Relaxed point defects in BeTe (P63mc)

Each is one defect in a periodic cell, named by the atoms that it adds and removes. Nearby atoms may have rearranged, and its site needn't be the most stable one. Unless it was free, the lattice is the bulk crystal's, which may come from another functional.

Ag in place of one Be atom (AgBe47Te48, charge -1), relaxed in r2SCAN:
96
Lattice="0 0 13.1641 11.9597 6.9049 0 0 13.8098 0" pbc="T T T"
Ag 11.958 9.207 0.018
Te 3.978 2.298 2.45
Te 1.984 5.75 2.446
Te 5.975 5.752 2.445
Te 9.97 5.768 2.448
Te 0.001 9.215 2.447
Te 7.986 9.204 2.447
Te 1.995 12.676 2.445
Te 5.987 12.659 2.447
Te 9.979 12.656 2.449
Te 3.988 9.209 2.457
Te 7.973 16.116 2.455
Te -0.001 2.305 2.674
Be 1.988 1.155 3.344
Be -0.001 4.602 3.344
Be 3.977 4.601 3.274
Be 7.978 4.613 3.275
Be 1.989 8.049 3.273
Be 5.988 8.059 3.273
Be 9.967 8.059 3.344
Be 0 11.518 3.274
Be 3.978 11.516 3.273
Be 7.978 11.506 3.275
Be 5.971 14.965 3.275
Be 9.966 14.955 3.273
Te 3.986 4.605 5.738
Te 7.968 4.601 5.734
Te 1.995 8.064 5.733
Te 5.974 8.058 5.732
Te 0.002 11.514 5.736
Te 3.992 11.505 5.732
Te 7.974 11.509 5.738
Te 5.986 14.962 5.735
Te 9.966 14.969 5.732
Te 0 4.62 5.794
Te 9.953 8.052 5.794
Te 2.006 14.956 5.794
Be 0.002 2.305 6.628
Be 2.003 5.77 6.582
Be 5.981 5.758 6.569
Be 0.002 9.213 6.568
Be 3.989 9.209 6.569
Be 7.96 9.21 6.583
Be 2.005 12.649 6.583
Be 5.984 12.661 6.569
Be 9.961 12.675 6.581
Be 4.004 16.115 6.581
Be 7.977 16.114 6.568
Be 9.962 19.554 6.58
Te 4.011 2.316 9.022
Te 2.012 5.772 9.025
Te 5.978 5.753 9.028
Te 3.99 9.209 9.026
Te 7.955 9.222 9.026
Te 1.995 12.642 9.025
Te 5.982 12.66 9.027
Te 9.95 12.679 9.022
Te 7.97 16.119 9.023
Te 11.958 16.115 9.026
Te 9.969 19.542 9.022
Te 0 2.305 9.079
Be 9.926 8.034 9.849
Be 3.984 4.607 9.877
Be 7.967 4.601 9.865
Be 1.994 8.067 9.864
Be 5.972 8.055 9.863
Be 0 11.506 9.876
Be 3.988 11.504 9.864
Be 7.971 11.515 9.876
Be 11.957 11.556 9.851
Be 2.031 14.944 9.851
Be 5.986 14.961 9.865
Be 9.957 14.973 9.864
Te 9.782 7.954 12.245
Te 11.958 11.722 12.247
Te 2.175 14.854 12.246
Te 3.97 4.594 12.33
Te 5.934 8.047 12.316
Te 2.001 8.099 12.318
Te 4.024 11.483 12.318
Te 7.995 11.499 12.329
Te 6.017 14.95 12.318
Te 9.96 15.009 12.319
Te 7.942 18.383 12.319
Te 11.956 18.438 12.328
Be 5.966 5.748 13.145
Be 9.922 5.743 13.142
Be 1.987 5.801 13.14
Be 0.005 9.234 13.147
Be 7.937 9.179 13.14
Be 2.04 12.643 13.139
Be 6.006 12.652 13.146
Be 9.978 12.711 13.142
Be 4.02 16.083 13.143
Be 3.987 9.212 13.157
Be 7.976 16.111 13.157

Ag in place of one Be atom (AgBe47Te48, atomic moments summing to 0.7 μB), relaxed in r2SCAN:
96
Lattice="0 0 13.1641 11.9597 6.9049 0 0 13.8098 0" pbc="T T T"
Be 9.919 5.733 0
Be 3.978 9.215 0.009
Ag 11.953 9.205 0.019
Be 2.003 12.646 0.003
Be 5.995 12.654 0.001
Be 9.962 12.68 0.009
Be 4.021 16.101 0
Be 7.97 16.105 0.009
Be 11.958 16.131 0
Te 3.982 2.299 2.458
Te 1.987 5.753 2.454
Te 5.981 5.756 2.452
Te 9.968 5.767 2.458
Te 0.003 9.215 2.455
Te 3.991 9.211 2.461
Te 7.987 9.203 2.454
Te 1.991 12.679 2.456
Te 5.989 12.658 2.456
Te 9.981 12.65 2.462
Te 7.978 16.114 2.461
Te 0 2.304 2.669
Be 3.987 4.607 3.282
Be 7.981 4.611 3.285
Be 1.995 8.055 3.283
Be 5.992 8.061 3.284
Be 0 11.518 3.285
Be 3.983 11.519 3.281
Be 7.982 11.503 3.287
Be 5.98 14.964 3.284
Be 9.972 14.955 3.283
Be 2 1.158 3.354
Be 0.01 4.608 3.355
Be 9.969 8.057 3.354
Te 3.991 4.607 5.738
Te 1.994 8.065 5.738
Te 5.971 8.057 5.739
Te -0.001 11.511 5.743
Te 3.991 11.508 5.736
Te 7.972 11.509 5.744
Te 5.988 14.957 5.738
Te 9.967 14.965 5.738
Te 7.968 18.406 5.74
Te 0.002 4.622 5.799
Te 9.952 8.05 5.801
Te 2.01 14.956 5.799
Be -0.001 2.303 6.624
Be 2.008 5.77 6.581
Be 5.983 5.757 6.576
Be 0.001 9.21 6.575
Be 3.986 9.211 6.574
Be 7.956 9.208 6.585
Be 1.999 12.647 6.585
Be 5.982 12.659 6.576
Be 9.958 12.671 6.586
Be 4.007 16.118 6.579
Be 7.976 16.109 6.573
Be 9.958 19.551 6.584
Te 2.022 5.775 9.025
Te 5.988 5.758 9.035
Te 0.004 9.212 9.034
Te 3.996 9.214 9.031
Te 7.961 9.219 9.027
Te 1.998 12.645 9.031
Te 5.991 12.662 9.035
Te 9.956 12.674 9.03
Te 4.021 16.129 9.021
Te 7.981 16.116 9.028
Te 9.971 19.541 9.025
Te 0.004 2.304 9.077
Be 0.016 4.652 9.84
Be 2.044 14.954 9.837
Be 3.998 4.612 9.877
Be 9.933 8.031 9.851
Be 2.003 8.072 9.868
Be 5.98 8.06 9.871
Be 0.003 11.509 9.879
Be 3.997 11.511 9.866
Be 7.978 11.509 9.88
Be 5.997 14.963 9.868
Be 9.97 14.97 9.869
Be 7.976 18.41 9.872
Te 0.017 4.81 12.242
Te 9.785 7.948 12.247
Te 2.177 14.872 12.24
Te 3.984 4.603 12.332
Te 1.999 8.099 12.324
Te 5.945 8.057 12.325
Te 4.01 11.502 12.32
Te 7.989 11.499 12.333
Te 6.013 14.949 12.324
Te 9.968 14.984 12.323
Te 7.953 18.383 12.325
Te 11.952 18.433 12.332
Be 2 5.801 13.159
Be 5.97 5.752 13.163
Be 7.935 9.184 13.161
